Relaxed structures: amorphous SiO2/HfO2 with an oxide layer of 50% Ho and 50% Tc

Each slab has the added oxide between SiO2 below and HfO2 above. Learned potentials melted, quenched and relaxed it. DFT then relaxed only its middle, for up to 12 steps.

A slab (Hf24Ho4O116Si24Tc4), relaxed in r2SCAN:
172
Lattice="10.5 0 0 0 10.5 0 0 0 31" pbc="T T F"
O 3.78 10.468 5.331
O 1.109 0.936 5.409
O 9.047 0.356 5.62
O 6.567 9.819 5.589
O 8.426 7.992 5.748
Si 2.573 0.771 6.09
Si 8.095 9.594 6.121
Si 10.237 1.318 6.244
O 6.473 6.124 6.246
O 10.096 2.97 6.255
Si 5.128 10.182 6.255
O 3.135 2.263 6.429
O 8.878 5.301 6.493
Si 7.968 6.648 6.603
O 5.051 3.951 6.774
O 5.435 1.147 6.936
O 4.681 8.892 7.14
Si 4.541 2.48 7.225
Si 9.962 4.317 7.217
Si 5.628 5.337 7.397
O 0.673 5.413 7.496
O 2.347 10.496 7.526
O 8.275 9.634 7.734
O 10.433 0.871 7.799
O 2.32 7.533 7.915
O 4.578 6.407 8.005
O 7.896 7.128 8.172
Si 3.906 7.888 8.153
Si 0.96 6.769 8.39
O 10.276 7.886 8.378
Si 1.273 0.52 8.63
O 6.603 4.826 8.595
O 9.624 3.639 8.664
Si 8.754 8.41 8.686
O 4.354 2.448 8.831
O 1.895 1.817 9.363
O 4.102 8.518 9.632
O 0.93 9.979 9.81
O 1.223 6.257 9.93
Si 3.193 2.576 9.956
Si 9.312 3.723 10.231
Si 6.599 4.41 10.168
O 8.456 8.74 10.209
O 7.769 3.295 10.346
O 2.694 4.096 10.283
O 5.362 3.702 10.898
O 10.26 2.631 10.954
O 9.44 5.152 11.006
Si 2.211 5.478 10.957
O 6.925 5.749 11.015
Si 3.685 8.117 11.124
O 3.424 6.537 11.234
O 3.78 1.823 11.274
Si 1.055 9.778 11.41
O 2.481 9.061 11.69
Si 8.795 8.652 11.789
O 10.398 8.813 11.936
O 6.41 1.399 11.975
Si 5.155 2.463 11.958
Si 8.22 5.7 12.011
O 0.877 0.669 12.236
O 4.885 8.529 12.186
Si 10.409 1.945 12.391
O 1.58 5.184 12.436
O 8.471 7.234 12.449
O 7.99 9.84 12.495
Si 7.501 0.79 13.025
O 8.923 1.707 13.034
O 8.044 4.707 13.239
O 4.87 2.981 13.416
O 0.565 2.99 13.474
Si 1.367 4.433 13.849
Tc 4.28 9.158 13.819
O 3.76 0.295 13.875
O 3.069 8.151 14.377
O 6.907 0.706 14.491
Ho 9.111 3.668 14.708
O 2.629 4.132 14.798
O 0.339 5.056 14.938
O 5.553 9.045 14.883
Ho 3.809 2.326 15.085
O 6.834 6.857 15.149
O 2.052 1.035 15.874
O 8.684 2.079 15.948
O 5.404 2.131 16.434
O 8.223 4.888 16.393
Hf 7.187 1.095 16.51
Tc 6.883 5.954 16.545
O 4.629 7.47 16.621
O 5.479 4.926 16.742
Ho 1.747 4.775 16.862
O 10.321 0.138 17.142
O 0.353 2.851 17.072
O 2.296 9.068 17.102
Tc 1.029 1.275 17.241
O 3.151 3.224 17.503
O 2.444 6.53 17.724
Tc 3.76 8.453 17.7
O 7.624 10.046 17.681
O 4.67 9.874 17.806
O 7.248 6.876 17.967
Hf 5.218 3.261 18.117
O 7.065 2.352 18.24
O 1.73 1.179 18.86
O 4.459 1.858 19.43
O 1.309 4.406 19.384
O 6.496 4.5 19.533
O 3.921 7.941 19.506
Hf 8.054 9.801 19.536
O 3.971 4.484 19.634
O 9.208 7.984 19.637
O 9.28 1.103 19.662
Hf 2.634 2.873 19.794
O 9 4.572 19.779
Ho 2.59 6.191 19.794
Hf 7.834 2.74 20.066
Hf 7.805 6.369 20.068
O 6.717 8.361 20.185
O 6.844 0.67 20.426
O 1.032 9.726 20.962
Hf 10.476 4.494 21.109
O 0.944 6.386 21.138
Hf 10.483 0.911 21.238
Hf 5.141 1.18 21.227
O 1.125 2.626 21.16
Hf 5.234 4.567 21.248
Hf 5.075 8.001 21.235
Hf 10.388 8.132 21.264
O 6.343 6.258 21.425
O 6.378 2.889 21.502
O 4.286 9.849 21.643
O 3.762 2.84 21.671
O 9.156 2.812 21.704
O 3.86 6.324 21.681
O 9.012 6.33 21.706
O 9.058 9.802 21.694
O 5.027 1.071 23.35
O 10.274 1.07 23.344
O 10.277 4.566 23.342
O 5.03 8.067 23.348
O 10.276 8.068 23.344
O 5.026 4.572 23.35
O 2.502 1.073 23.546
O 7.747 1.072 23.538
O 2.5 4.574 23.544
O 7.75 4.574 23.537
O 2.499 8.075 23.546
O 7.751 8.072 23.538
Hf 3.616 2.825 23.835
Hf 8.864 2.822 23.824
Hf 3.614 6.325 23.836
Hf 8.866 6.322 23.825
Hf 3.615 9.823 23.837
Hf 8.865 9.823 23.826
Hf 1.028 1.072 24.93
Hf 6.281 1.07 24.932
Hf 1.028 4.57 24.93
Hf 6.283 4.572 24.931
Hf 1.026 8.071 24.931
Hf 6.284 8.069 24.932
O 4.988 2.825 25.307
O 10.235 2.823 25.298
O 4.988 6.327 25.306
O 10.234 6.322 25.299
O 4.989 9.821 25.306
O 10.235 9.822 25.299
O 2.176 2.823 25.358
O 7.429 2.822 25.35
O 2.174 6.323 25.359
O 7.431 6.321 25.355
O 2.175 9.823 25.361
O 7.431 9.821 25.353

A slab (Hf24Ho4O116Si24Tc4), relaxed in r2SCAN:
172
Lattice="10.5 0 0 0 10.5 0 0 0 31" pbc="T T F"
O 0.8 4.905 5.317
O 2.121 7.28 5.301
O 3.674 9.359 5.606
O 4.831 1.484 5.71
O 0.813 2.128 5.662
O 10.127 7.461 5.672
O 3.021 3.514 5.778
Si 0.868 6.426 5.884
O 6.137 9.443 5.941
Si 1.425 3.586 6.065
O 0.05 10.174 6.075
Si 4.831 10.38 6.184
Si 3.241 7.932 6.273
Si 4.372 2.923 6.466
O 5.405 4.219 6.451
O 4.287 6.705 6.457
Si 9.913 8.779 6.625
O 6.742 6.724 6.693
Si 0.687 0.964 6.812
Si 6.857 8.357 6.937
O 8.355 8.876 6.855
Si 5.452 5.758 7.064
O 1.055 6.288 7.503
O 2.126 0.716 7.555
O 1.073 3.748 7.641
O 2.691 8.242 7.79
O 4.603 10.493 7.777
O 10.264 1.556 8.036
O 4.023 2.496 8.009
O 0.096 8.623 8.088
Si 3.498 0.993 8.407
Si 1.317 7.613 8.393
O 6.269 8.581 8.423
O 5.309 5.519 8.671
Si 0.381 2.865 8.795
O 9.653 3.642 9.526
O 1.375 7.295 9.944
Si 6.501 9.231 9.888
O 3.457 0.685 9.956
O 1.398 2.463 10.028
O 6.878 0.308 10.169
Si 5.208 5.613 10.254
O 7.903 8.509 10.35
O 3.83 6.336 10.696
O 5.059 9.116 10.681
O 6.445 6.457 10.853
Si 9.089 3.553 11.053
O 5.244 4.186 11.066
Si 3.81 10.094 11.103
O 8.099 2.309 11.25
O 2.032 4.588 11.346
O 2.427 9.279 11.339
Si 1.398 8.048 11.378
Si 1.383 3.151 11.5
O 8.525 4.995 11.455
Si 7.558 0.822 11.573
O 10.377 8.434 11.688
Si 8.778 8.633 11.714
Si 2.933 5.789 11.934
O 10.362 3.239 12.02
Si 7.438 6.028 12.07
O 8.639 10.209 12.096
O 4.091 0.476 12.401
O 1.96 6.965 12.453
O 8.161 7.387 12.613
Si 5.22 4.291 12.722
O 6.576 0.896 12.822
O 2.089 2.418 12.831
O 3.901 5.198 13.085
O 6.544 5.168 13.136
Si 5.121 1.216 13.426
O 5.01 2.854 13.361
Tc 1.409 2.675 14.532
O 0.735 4.186 14.67
O 0.211 1.549 14.789
O 4.818 0.687 14.869
O 2.403 9.163 15.713
O 7.735 1.812 15.808
O 2.568 2.482 15.83
O 3.45 5.446 15.888
O 6.003 4.452 16.001
O 5.613 7.104 16.257
O 0.305 7.087 16.57
Ho 3.963 0.312 16.732
Tc 4.93 5.526 16.714
Tc 1.652 8.156 16.902
O 8.089 8.493 17.208
Tc 7.297 1.841 17.43
O 5.529 1.738 17.498
O 2.848 7.353 17.73
O 5.03 9.496 17.932
O 4.335 4.235 18.046
Hf 6.374 8.02 18.05
O 0.832 9.2 18.017
Hf 2.64 3.166 18.086
O 7.914 3.274 18.102
O 8.055 0.468 18.174
O 1.208 4.347 18.339
Hf 9.438 7.653 18.322
O 2.628 1.168 18.377
O 5.274 6.31 18.498
O 7.831 6.572 18.857
O 10.166 6.392 19.785
O 9.613 8.944 19.899
O 6.646 8.95 19.967
O 9.822 1.139 20.117
O 6.571 1.26 20.114
O 3.001 3.519 20.052
Hf 4.602 5.053 20.114
O 2.874 6.095 20.108
O 2.957 9.239 20.065
Ho 4.803 10.315 20.139
Ho 1.144 10.372 20.072
O 6.488 4.133 20.194
O 9.869 3.885 20.264
Hf 8.279 5.111 20.331
Hf 1.158 5.083 20.363
Hf 8.183 0.089 20.462
O 5.151 6.625 21.243
O 1.372 1.432 21.57
O 4.586 1.444 21.628
Hf 6.442 2.624 21.642
O 8.187 6.662 21.631
Ho 2.982 7.751 21.582
Hf 9.976 2.475 21.677
Hf 10.013 7.796 21.689
Hf 2.984 2.55 21.818
Hf 6.519 7.929 21.763
O 1.041 6.557 21.863
O 8.183 1.453 22.01
O 0.993 9.195 22.016
O 1.229 3.924 22.113
O 4.647 4.009 22.079
O 8.159 3.97 22.135
O 4.868 9.17 22.105
O 8.218 9.257 22.135
O 2.946 2.823 23.791
O 6.443 2.825 23.793
O 9.945 2.819 23.795
O 2.946 8.071 23.807
O 6.444 8.072 23.807
O 9.944 8.069 23.806
O 2.946 0.097 23.994
O 6.448 0.098 23.997
O 9.946 0.092 23.999
O 2.945 5.349 23.992
O 6.451 5.349 23.997
O 9.948 5.347 23.993
Hf 1.196 4.235 24.277
Hf 4.697 4.237 24.277
Hf 8.198 4.235 24.28
Hf 1.197 9.483 24.291
Hf 4.696 9.484 24.291
Hf 8.195 9.483 24.292
Hf 2.947 1.574 25.376
Hf 6.447 1.573 25.378
Hf 9.947 1.569 25.379
Hf 2.947 6.816 25.386
Hf 6.448 6.818 25.388
Hf 9.948 6.815 25.386
O 1.199 2.864 25.748
O 4.693 2.865 25.748
O 8.192 2.862 25.75
O 1.197 0.425 25.809
O 4.697 0.426 25.807
O 8.197 0.424 25.812
O 1.196 5.669 25.808
O 4.696 5.67 25.806
O 8.202 5.669 25.811
O 1.197 8.111 25.762
O 4.695 8.111 25.762
O 8.192 8.109 25.764

A slab (Hf24Ho4O116Si24Tc4), relaxed in r2SCAN:
172
Lattice="10.5 0 0 0 10.5 0 0 0 31" pbc="T T F"
O 8.537 1.519 5.363
O 7.627 9.33 5.399
O 7.318 6.586 5.465
O 8.149 4.062 5.638
O 9.685 7.836 5.595
O 0.241 3.421 5.706
O 1.026 5.926 5.869
Si 9.214 2.897 6.022
O 5.529 4.662 6.01
Si 8.112 7.9 6.029
Si 7.677 0.293 6.094
Si 7.079 5.138 6.199
O 2.837 4.144 6.257
Si 0.442 7.311 6.448
O 6.146 0.677 6.527
Si 1.261 4.443 6.507
O 1.574 8.473 6.714
Si 4.309 4.074 6.936
O 4.557 2.524 7.248
O 8.451 0.153 7.512
O 9.367 2.627 7.62
O 7.882 7.853 7.65
Si 5.653 1.527 7.847
O 7.405 5.312 7.791
O 10.353 6.924 7.899
O 3.285 7.091 8.011
O 0.984 4.418 8.127
Si 2.449 8.462 8.097
Si 8.473 1.536 8.38
O 7.002 2.208 8.45
O 4.376 4.827 8.37
O 3.362 9.729 8.445
Si 7.291 6.694 8.639
O 5.745 7.101 8.788
Si 4.351 6.326 8.946
O 5.142 0.767 9.175
O 1.315 8.718 9.253
Si 0.379 7.44 9.357
Si 0.853 4.782 9.693
O 8.909 1.048 9.845
Si 3.919 10.428 9.791
O 1.374 6.292 9.902
O 9.803 4.87 10.236
O 7.627 6.302 10.176
O 2.86 1.025 10.429
O 9.677 7.609 10.368
O 4.03 6.097 10.483
O 1.77 3.966 10.747
Si 9.054 6.193 10.887
O 4.324 9.32 10.882
O 0.32 1.767 11.278
Si 9.401 0.962 11.369
Si 1.828 1.366 11.619
Si 4.706 5.737 11.914
O 5.95 4.733 11.996
O 9.821 9.985 11.958
Si 2.134 4.202 12.335
Si 5.043 8.808 12.298
O 6.575 9.274 12.308
O 8.312 1.571 12.385
O 9.223 6.182 12.492
O 4.97 7.199 12.518
O 1.817 0.007 12.55
O 0.857 7.834 12.557
O 2.393 2.544 12.652
O 3.494 4.944 12.684
Si 0.594 9.427 12.838
Ho 6.976 3.208 13.007
O 0.984 5.109 13.092
Si 0.14 6.522 13.29
O 4.233 9.479 13.526
O 5.807 1.669 13.709
Ho 7.268 10.345 13.941
Ho 3.8 0.978 14.112
O 0.329 9.572 14.407
O 8.501 3.792 14.602
O 10.334 7.016 14.804
O 0.581 2.749 15.06
O 8.407 8.899 15.129
O 8.857 1.103 15.175
O 3.372 2.96 15.221
O 5.424 7.413 15.329
Si 9.942 8.561 15.385
Tc 9.453 2.659 15.527
O 5.524 10.251 15.606
O 2.528 0.69 15.881
Tc 4.81 8.737 16.137
O 3.071 8.713 16.316
Tc 2.617 2.534 16.727
O 7.584 5.571 16.702
O 6.594 3.086 16.765
O 0.113 8.903 16.85
O 9.352 2.887 17.217
O 1.952 4.001 17.182
Hf 1.694 10.084 17.439
O 1.204 1.579 17.653
O 4.003 2.129 17.697
Tc 6.718 4.509 17.667
O 5.131 5.235 17.751
O 5.334 8.626 17.756
O 8.015 4.326 19.006
O 3.047 10.135 18.962
Ho 9.843 1.735 19.341
O 0.545 10.277 19.289
O 8.45 10.426 19.348
O 5.75 3.557 19.471
O 0.451 7.092 19.544
O 3.231 7.09 19.455
O 8.451 7.135 19.454
O 5.567 0.162 19.604
O 3.222 3.663 19.623
O 0.274 3.77 19.566
O 5.702 7.055 19.678
Hf 4.482 1.926 19.775
Hf 4.489 8.771 19.809
Hf 9.584 8.795 19.83
Hf 4.351 5.397 19.877
Hf 9.708 5.485 19.878
O 8.2 2.008 20.811
Hf 7.123 0.163 20.921
Hf 1.793 0.007 20.971
O 2.984 1.645 21.042
Hf 1.739 3.588 20.988
Hf 7.087 3.647 21.032
Hf 1.857 7.114 21.016
Hf 7.115 7.124 21.047
O 0.494 1.751 21.325
O 8.279 5.337 21.32
O 2.921 5.389 21.331
O 3.011 8.881 21.262
O 8.23 8.881 21.32
O 5.717 1.945 21.465
O 5.679 5.292 21.467
O 0.448 5.391 21.504
O 0.421 8.871 21.462
O 5.736 8.881 21.451
O 1.607 0.106 23.138
O 6.852 0.115 23.115
O 1.607 3.599 23.137
O 6.854 3.604 23.116
O 1.605 7.104 23.14
O 6.852 7.108 23.119
O 4.323 0.107 23.318
O 9.579 0.103 23.322
O 4.325 3.606 23.32
O 9.579 3.601 23.324
O 4.323 7.108 23.317
O 9.58 7.104 23.327
Hf 0.197 1.852 23.619
Hf 5.442 1.857 23.599
Hf 0.194 5.352 23.622
Hf 5.441 5.357 23.6
Hf 0.195 8.855 23.621
Hf 5.44 8.859 23.598
Hf 2.861 0.105 24.72
Hf 8.103 0.106 24.704
Hf 2.861 3.603 24.719
Hf 8.102 3.602 24.705
Hf 2.862 7.105 24.719
Hf 8.103 7.105 24.706
O 1.566 1.857 25.096
O 4.011 1.854 25.137
O 6.81 1.861 25.076
O 9.252 1.851 25.138
O 1.565 5.354 25.096
O 4.009 5.356 25.134
O 6.809 5.359 25.073
O 9.249 5.352 25.137
O 1.566 8.856 25.096
O 4.01 8.855 25.136
O 6.81 8.864 25.069
O 9.25 8.855 25.139

A slab (Hf24Ho4O116Si24Tc4), relaxed in r2SCAN:
172
Lattice="10.5 0 0 0 10.5 0 0 0 31" pbc="T T F"
O 0.289 7.352 5.355
O 8.168 8.371 5.353
O 7.539 0.433 5.513
O 5.524 9.154 5.485
O 8.546 5.795 5.563
O 2.95 8.216 5.56
O 7.878 3.098 5.889
Si 9.219 7.242 5.888
Si 7.068 9.426 5.955
O 3.415 0.221 6.215
Si 4.06 9.236 6.214
O 9.895 1.526 6.282
O 10.325 4.081 6.26
Si 1.636 7.568 6.281
Si 8.265 1.59 6.39
O 1.94 2.366 6.408
Si 8.732 4.411 6.381
Si 0.412 2.685 6.825
O 2.099 6.208 7.054
Si 2.875 1.327 7.259
O 9.375 7.399 7.505
O 1.203 8.597 7.471
O 7.112 9.356 7.587
O 4.313 8.902 7.765
O 4.19 2.051 7.905
O 8.316 4.594 7.925
O 7.849 1.303 7.969
O 9.588 9.929 8.219
Si 10.303 8.498 8.268
O 1.874 0.763 8.449
O 0.317 2.795 8.454
O 5.764 4.244 8.454
O 3.12 4.274 8.479
Si 2.657 5.803 8.528
Si 8.041 10.284 8.554
Si 4.426 3.384 8.807
O 3.954 6.67 8.984
Si 7.231 4.525 9.1
Si 4.151 8.254 9.205
Si 0.918 1.673 9.442
O 1.523 5.98 9.662
O 10.449 8.087 9.813
O 7.471 5.917 9.927
O 2.835 8.827 9.959
O 7.783 9.943 10.108
O 7.485 3.336 10.178
O 5.391 8.641 10.171
O 10.177 1.096 10.342
O 4.5 3.036 10.374
O 1.917 2.213 10.596
Si 0.635 6.88 10.657
O 4.958 0.585 11.164
O 9.955 5.921 11.208
Si 8.336 6.124 11.3
Si 5.228 9.528 11.536
Si 2.527 8.881 11.558
Si 8.005 9.299 11.605
Si 4.749 2.115 11.666
O 8.205 7.692 11.708
Si 7.483 3.343 11.803
O 1.522 7.624 11.822
Si 9.75 1.185 11.929
O 1.947 10.345 11.852
Si 2.006 1.454 12.035
O 8.626 2.297 12.252
O 7.797 4.892 12.262
O 3.972 8.844 12.325
O 9.175 10.197 12.296
O 6.059 2.769 12.384
O 6.592 9.507 12.387
O 3.412 2.027 12.636
O 0.57 1.67 12.786
O 1.955 9.068 14.483
O 7.852 5.894 15.148
O 8.222 9.853 15.601
O 3.011 5.29 15.832
Tc 2.109 9.399 16.119
O 9.371 3.939 16.265
O 2.689 0.56 16.354
O 6.447 1.281 16.482
O 6.37 4.059 16.491
Tc 7.916 4.876 16.471
O 0.617 9.194 16.85
O 3.266 8.332 16.869
Tc 7.22 10.295 16.864
O 6.08 9.024 17.187
Tc 2.922 4.984 17.458
O 1.695 3.471 17.617
O 4.084 3.427 17.702
O 8.04 5.91 17.86
O 1.607 5.944 18.039
Hf 2.819 1.78 18.071
O 7.925 3.02 18.239
O 4.274 5.916 18.209
O 8.163 0.156 18.277
Hf 6.012 2.783 18.33
Ho 10.037 2.838 18.266
O 0.974 1.062 18.455
O 4.698 1.067 18.481
Ho 4.551 8.229 18.714
O 3.163 9.633 19.839
O 6.002 4.246 19.851
O 9.934 4.306 19.875
O 6.028 7.015 20.047
O 2.897 4.416 20.117
Ho 8.063 5.695 20.149
O 3.072 7.08 20.141
O 6.213 9.652 20.093
O 2.799 1.714 20.195
O 6.386 1.733 20.201
O 9.7 1.739 20.236
O 9.782 7.024 20.177
O 9.763 9.761 20.239
Ho 1.075 5.749 20.338
Hf 0.914 0.464 20.429
Hf 8.038 0.333 20.543
Hf 4.612 0.436 20.543
Hf 4.522 5.576 20.543
Hf 2.763 3.121 21.74
Hf 9.798 3.147 21.717
O 8.019 4.178 21.749
Hf 6.307 8.243 21.735
Hf 2.85 8.327 21.731
Hf 9.817 8.272 21.686
Hf 6.327 3.081 21.758
O 1.186 9.455 21.753
O 1.038 4.188 21.947
O 4.584 4.192 22.039
O 4.561 9.441 22.005
O 7.993 9.435 21.959
O 1.025 1.666 22.112
O 7.97 6.931 22.104
O 8.015 1.641 22.181
O 4.563 1.681 22.154
O 4.582 6.868 22.203
O 1.104 6.993 22.166
O 2.801 2.816 23.839
O 6.298 2.813 23.837
O 9.801 2.811 23.837
O 2.794 8.064 23.833
O 6.3 8.062 23.835
O 9.803 8.061 23.835
O 2.801 0.29 24.029
O 6.3 0.286 24.027
O 9.8 0.286 24.026
O 2.799 5.538 24.028
O 6.301 5.536 24.029
O 9.8 5.533 24.024
Hf 1.051 1.406 24.32
Hf 4.551 1.407 24.321
Hf 8.051 1.404 24.319
Hf 1.049 6.656 24.317
Hf 4.55 6.654 24.316
Hf 8.052 6.653 24.317
Hf 2.799 4.071 25.421
Hf 6.3 4.069 25.42
Hf 9.8 4.069 25.419
Hf 2.799 9.318 25.417
Hf 6.299 9.319 25.417
Hf 9.8 9.318 25.418
O 1.05 2.778 25.792
O 4.551 2.779 25.794
O 8.05 2.777 25.789
O 1.048 5.22 25.846
O 4.549 5.22 25.846
O 8.052 5.219 25.847
O 1.05 8.027 25.791
O 4.546 8.029 25.784
O 8.052 8.027 25.787
O 1.049 10.469 25.847
O 4.55 10.469 25.846
O 8.049 10.468 25.846

A slab (Hf24Ho4O116Si24Tc4), relaxed in r2SCAN:
172
Lattice="10.5 0 0 0 10.5 0 0 0 31" pbc="T T F"
O 8.62 4.161 5.297
O 5.714 4.137 5.489
O 0.747 5.16 5.455
O 2.702 7.331 5.582
O 5.277 7.773 5.769
O 3.892 2.138 5.917
O 7.341 6.293 5.906
Si 7.195 4.681 5.967
Si 10.064 4.243 6.117
O 3.81 9.864 6.094
O 3.202 4.806 6.205
Si 2.022 5.938 6.172
Si 4.367 3.67 6.34
Si 3.845 8.242 6.337
O 0.061 2.708 6.466
Si 6.628 7.547 6.623
O 7.486 8.92 6.555
O 9.301 0.423 6.735
Si 3.911 0.792 6.875
Si 8.727 9.537 7.386
O 7.202 4.192 7.505
O 9.757 8.275 7.468
Si 9.943 1.676 7.59
O 9.688 4.899 7.568
O 1.394 6.51 7.554
O 2.667 0.768 7.886
O 5.21 1.019 7.871
O 4.679 3.568 7.929
O 3.847 7.892 7.941
O 6.277 7.185 8.19
Si 0.535 7.675 8.275
Si 8.517 4.153 8.425
O 8.979 2.593 8.542
O 1.433 8.998 8.519
O 0.371 0.977 8.721
O 8.257 10.079 8.837
Si 1.675 0.043 8.923
Si 5.148 2.332 8.858
Si 4.896 7.31 9.047
O 6.636 1.97 9.549
O 10.425 7.254 9.715
Si 7.484 0.583 9.934
O 8.401 4.715 9.903
O 4.656 8.565 10.046
O 4.089 2.249 10.072
O 5.254 6.119 10.13
O 2.301 0.314 10.397
O 7.771 7.308 10.375
O 6.456 10.174 10.831
Si 9.325 7.484 10.888
O 8.683 0.889 10.974
Si 2.841 1.759 10.991
Si 6.513 6.548 11.122
O 1.679 2.815 11.187
Si 5.427 9.066 11.355
Si 8.584 4.855 11.525
O 9.485 8.905 11.649
O 9.518 6.174 11.846
O 7.052 5.295 11.983
O 5.994 7.729 12.118
Si 9.232 10.444 12.189
O 9.14 3.59 12.254
O 4.31 4.152 12.432
O 4.403 9.64 12.435
O 3.409 1.52 12.55
O 0.014 0.627 12.829
Ho 0.391 2.687 12.851
O 8.03 10.434 13.306
Si 4.155 0.38 13.395
O 1.959 4.261 13.882
Tc 3.674 4.399 13.948
O 5.575 0.861 14.099
O 0.121 7.614 14.431
O 4.255 5.943 14.491
Si 6.949 10.433 14.466
O 3.228 10.414 14.635
O 6.486 8.958 14.803
O 9.59 3.021 14.936
O 4.266 3.219 15.073
O 8.195 6.837 15.545
Ho 5.891 7.124 15.535
Tc 9.618 7.802 15.749
O 7.353 0.789 15.812
O 9.181 9.449 15.935
Si 3.359 9.68 16.064
O 7.101 3.629 16.197
O 4.236 8.314 16.228
Ho 5.47 1.857 16.449
Tc 8.823 3.436 16.403
O 1.889 9.475 16.656
O 0.989 3.047 17.048
O 9.445 4.885 16.955
O 4.297 0.078 17.082
O 2.602 5.16 17.163
O 10.472 7.405 17.226
O 9.115 2.205 17.605
Hf 8.162 0.185 17.694
O 5.856 6.816 17.748
O 3.551 2.756 17.896
O 6.956 9.214 17.918
Tc 2.16 3.769 18.004
O 6.533 1.469 18.218
Hf 5.038 8.817 18.224
Hf 1.16 8.797 18.358
O 10.041 10.068 18.412
O 3.2 7.938 18.705
O 1.707 4.756 19.571
Hf 6.313 6.158 19.581
O 1.445 2.307 19.659
O 7.984 5.144 19.676
O 1.663 10.239 19.749
O 8.308 0.726 19.771
O 4.565 5.219 19.833
O 4.672 10.319 19.788
O 1.019 7.476 19.97
Hf 10.262 0.984 20.065
Hf 2.827 6.527 20.127
O 4.713 2.41 20.155
O 5.746 7.969 20.194
Hf 6.437 1.25 20.273
Hf 3.079 1.255 20.354
O 9.843 2.838 21
O 6.802 2.872 21.363
Hf 1.167 3.833 21.436
Hf 8.343 4.243 21.403
Hf 4.736 3.948 21.487
O 3.243 7.851 21.539
Hf 4.803 9.187 21.535
Ho 1.321 8.975 21.551
O 10.341 0.112 21.782
O 2.877 2.702 21.771
O 6.408 5.353 21.832
O 6.296 0.029 21.897
O 2.924 5.229 21.864
O 10.131 5.193 21.947
O 3.116 10.471 21.935
O 1.274 4.088 23.59
O 4.772 4.093 23.588
O 8.28 4.088 23.59
O 1.277 9.337 23.598
O 4.776 9.342 23.596
O 8.285 9.337 23.599
O 1.272 1.365 23.793
O 4.774 1.367 23.788
O 8.277 1.364 23.792
O 1.275 6.616 23.791
O 4.777 6.62 23.783
O 8.277 6.616 23.788
Hf 3.023 0.254 24.081
Hf 6.524 0.254 24.08
Hf 10.026 0.251 24.084
Hf 3.026 5.505 24.072
Hf 6.525 5.506 24.071
Hf 10.026 5.503 24.076
Hf 1.273 2.843 25.178
Hf 4.773 2.843 25.172
Hf 8.275 2.84 25.176
Hf 1.276 8.088 25.183
Hf 4.778 8.09 25.178
Hf 8.279 8.087 25.181
O 3.023 4.138 25.547
O 6.522 4.137 25.542
O 3.024 1.697 25.603
O 6.522 1.697 25.601
O 10.023 1.695 25.606
O 10.024 4.136 25.552
O 3.03 6.943 25.6
O 6.526 6.943 25.599
O 10.025 6.941 25.604
O 3.025 9.386 25.554
O 6.527 9.385 25.552
O 10.029 9.384 25.561
